Relaxed structures: R3m InSe(0001) on F-43m GaAs(111)A

4 cells of InSe(0001) on 4 of GaAs(111)A, with [11-20] along [10-1]; the film is strained by −0.7% and −0.7% in the plane and +0.6% along its normal. The learned potential PET-MAD placed the film on the substrate, for up to three pairs of terminations. DFT then relaxed up to 6 Å on each side of the interface, with the rest of the substrate held and the rest of the film rigid, and the same atoms of each slab alone.

The interface (28 As, 28 Ga, 24 In and 24 Se atoms), relaxed in r2SCAN+rVV10:
104
Lattice="7.9899 0 0 3.9949 6.9194 0 0 0 60.48" pbc="T T F"
Ga 7.99 0.002 7.07
As 4 2.304 7.937
As 7.991 2.205 8.361
As 5.91 5.815 8.352
As 10.081 5.816 8.357
Ga 3.998 0.146 9.019
Ga 2.131 3.383 9.013
Ga 5.864 3.388 9.018
Ga 0.01 0 9.58
As 5.997 3.462 11.546
As 9.984 3.462 11.542
As 7.992 6.913 11.546
As 0.001 0.001 11.881
Ga 1.998 1.153 12.435
Ga 5.992 1.153 12.435
Ga 3.995 4.613 12.435
Ga 7.99 4.613 12.435
As 1.998 1.153 14.881
As 5.992 1.153 14.881
As 3.995 4.613 14.881
As 7.99 4.613 14.881
Ga 3.995 2.307 15.697
Ga 7.99 2.307 15.697
Ga 5.992 5.766 15.697
Ga 9.987 5.766 15.697
As 3.995 2.307 18.143
As 7.99 2.307 18.143
As 5.992 5.766 18.143
As 9.987 5.766 18.143
Ga 0 0 18.958
Ga 3.995 0 18.958
Ga 1.998 3.46 18.958
Ga 5.992 3.46 18.958
As 0 0 21.405
As 3.995 0 21.405
As 1.998 3.46 21.405
As 5.992 3.46 21.405
Ga 1.998 1.153 22.22
Ga 5.992 1.153 22.22
Ga 3.995 4.613 22.22
Ga 7.99 4.613 22.22
As 1.987 1.148 24.66
As 6.003 1.153 24.658
As 3.999 4.623 24.658
As 7.999 4.619 24.679
Ga 3.993 2.306 25.436
Ga 7.99 2.306 25.52
Ga 5.991 5.768 25.52
Ga 10.004 5.777 25.527
As 3.977 2.297 27.92
As 7.976 2.034 27.991
As 5.749 5.891 27.991
As 10.273 5.932 28
Ga 6.12 3.534 28.144
Ga 9.836 3.561 28.145
Ga 8.002 6.739 28.145
Se 0.006 0.008 31.07
Se 9.984 3.473 31.148
Se 7.996 6.917 31.148
Se 6.006 3.471 31.15
In 4 2.314 32.409
In 7.997 2.27 32.41
In 5.961 5.797 32.41
In 10.034 5.797 32.411
In 4 2.314 35.197
In 7.995 2.313 35.194
In 5.997 5.774 35.194
In 9.993 5.774 35.194
Se 0.003 0.006 36.473
Se 3.998 0.006 36.473
Se 2.001 3.466 36.473
Se 5.995 3.466 36.473
Se 2.001 1.16 39.598
Se 5.996 1.16 39.598
Se 3.998 4.62 39.598
Se 7.993 4.62 39.598
In 0.003 0.007 40.884
In 3.998 0.007 40.884
In 2.001 3.466 40.884
In 5.996 3.466 40.884
In 0.003 0.006 43.672
In 3.998 0.006 43.672
In 2.001 3.466 43.672
In 5.995 3.466 43.672
Se 2.001 1.159 44.957
Se 5.996 1.159 44.957
Se 3.998 4.619 44.957
Se 7.993 4.619 44.957
Se 3.998 2.313 48.082
Se 7.993 2.313 48.082
Se 5.996 5.773 48.082
Se 9.991 5.773 48.082
In 2.001 1.16 49.368
In 5.996 1.16 49.368
In 3.998 4.62 49.368
In 7.993 4.62 49.368
In 2.005 1.165 52.157
In 6 1.165 52.157
In 4.002 4.625 52.157
In 7.997 4.625 52.157
Se 4.002 2.319 53.446
Se 7.997 2.319 53.446
Se 6 5.779 53.446
Se 9.995 5.779 53.446

The strained slab of R3m InSe(0001) alone (24 In and 24 Se atoms), relaxed in r2SCAN+rVV10:
48
Lattice="7.9899 0 0 3.9949 6.9194 0 0 0 35.84" pbc="T T F"
Se 3.995 0.013 6.753
Se 7.989 0.013 6.753
Se 5.992 3.472 6.752
Se 9.987 3.472 6.753
In 3.995 2.32 8.041
In 7.988 2.32 8.041
In 5.991 5.779 8.041
In 9.987 5.779 8.041
In 3.989 2.313 10.832
In 7.984 2.313 10.832
In 5.986 5.772 10.832
In 9.981 5.773 10.832
Se 3.988 0.007 12.115
Se 7.983 0.007 12.115
Se 5.986 3.467 12.115
Se 9.981 3.467 12.115
Se 1.991 1.161 15.24
Se 5.986 1.161 15.24
Se 3.989 4.62 15.24
Se 7.984 4.62 15.24
In 3.989 0.007 16.526
In 7.984 0.007 16.526
In 5.986 3.467 16.526
In 9.981 3.467 16.526
In 3.988 0.007 19.314
In 7.983 0.007 19.314
In 5.986 3.467 19.314
In 9.981 3.467 19.314
Se 1.991 1.16 20.599
Se 5.986 1.16 20.599
Se 3.988 4.62 20.599
Se 7.983 4.62 20.599
Se 3.989 2.314 23.724
Se 7.984 2.314 23.724
Se 5.986 5.774 23.724
Se 9.981 5.774 23.724
In 1.991 1.161 25.01
In 5.986 1.161 25.01
In 3.989 4.62 25.01
In 7.984 4.62 25.01
In 1.995 1.166 27.799
In 5.99 1.166 27.799
In 3.992 4.626 27.799
In 7.987 4.626 27.799
Se 3.993 2.32 29.088
Se 7.988 2.32 29.088
Se 5.99 5.78 29.088
Se 9.985 5.78 29.088

The interface (28 As, 28 Ga, 24 In and 24 Se atoms), relaxed in r2SCAN+rVV10:
104
Lattice="7.9899 0 0 3.9949 6.9194 0 0 0 60.48" pbc="T T F"
As 4.051 2.331 6.805
As 7.944 2.33 6.807
As 5.997 5.704 6.803
Ga 0.418 0.232 7.904
Ga 3.59 0.231 7.901
Ga 2.004 2.982 7.901
Ga 5.997 3.459 7.883
As 5.994 3.458 10.336
As 9.989 3.481 10.311
As 8.008 6.909 10.314
As 11.969 6.908 10.313
Ga 1.998 1.155 11.138
Ga 5.993 1.17 11.134
Ga 4.011 4.605 11.135
Ga 7.975 4.605 11.134
As 1.998 1.153 13.592
As 5.992 1.153 13.592
As 3.995 4.613 13.592
As 7.99 4.613 13.592
Ga 3.995 2.307 14.407
Ga 7.99 2.307 14.407
Ga 5.992 5.766 14.407
Ga 9.987 5.766 14.407
As 3.995 2.307 16.854
As 7.99 2.307 16.854
As 5.992 5.766 16.854
As 9.987 5.766 16.854
Ga 0 0 17.669
Ga 3.995 0 17.669
Ga 1.998 3.46 17.669
Ga 5.992 3.46 17.669
As 0 0 20.116
As 3.995 0 20.116
As 1.998 3.46 20.116
As 5.992 3.46 20.116
Ga 1.998 1.153 20.931
Ga 5.992 1.153 20.931
Ga 3.995 4.613 20.931
Ga 7.99 4.613 20.931
As 1.998 1.153 23.378
As 5.992 1.153 23.378
As 3.995 4.613 23.378
As 7.99 4.613 23.378
Ga 5.993 5.767 23.849
Ga 4.019 2.295 24.302
Ga 7.967 2.293 24.3
Ga 9.989 5.794 24.302
As 6.004 5.775 26.139
As 4.092 2.275 26.867
As 7.929 2.274 26.87
As 10.007 5.869 26.867
Ga 2.018 3.473 27.065
Ga 6.019 3.82 27.593
Ga 4.317 6.767 27.592
Ga 7.698 6.754 27.584
As 6.017 5.786 29.291
Se 5.995 1.171 31.346
Se 1.999 1.21 31.426
Se 3.95 4.603 31.436
Se 8.028 4.608 31.43
In 4.006 0.023 32.668
In 7.984 0.02 32.669
In 5.993 3.469 32.67
In 9.98 3.469 32.779
In 4.006 0.022 35.467
In 7.996 0.022 35.467
In 6.001 3.478 35.468
In 9.996 3.481 35.517
Se 2.004 1.173 36.761
Se 5.999 1.173 36.761
Se 4.001 4.633 36.761
Se 7.996 4.633 36.761
Se 4.002 2.326 39.886
Se 7.997 2.326 39.886
Se 5.999 5.786 39.886
Se 9.994 5.786 39.886
In 2.004 1.173 41.172
In 5.999 1.173 41.172
In 4.002 4.633 41.172
In 7.997 4.633 41.172
In 2.004 1.173 43.96
In 5.999 1.173 43.96
In 4.001 4.632 43.96
In 7.996 4.632 43.96
Se 4.001 2.326 45.245
Se 7.996 2.326 45.245
Se 5.999 5.786 45.245
Se 9.994 5.786 45.245
Se 4.002 0.02 48.37
Se 7.997 0.02 48.37
Se 5.999 3.48 48.37
Se 9.994 3.48 48.37
In 4.002 2.326 49.656
In 7.997 2.326 49.656
In 5.999 5.786 49.656
In 9.994 5.786 49.656
In 4.006 2.332 52.446
In 8 2.332 52.446
In 6.003 5.792 52.446
In 9.998 5.792 52.446
Se 4.006 0.026 53.734
Se 8.001 0.026 53.734
Se 6.003 3.486 53.734
Se 9.998 3.486 53.734
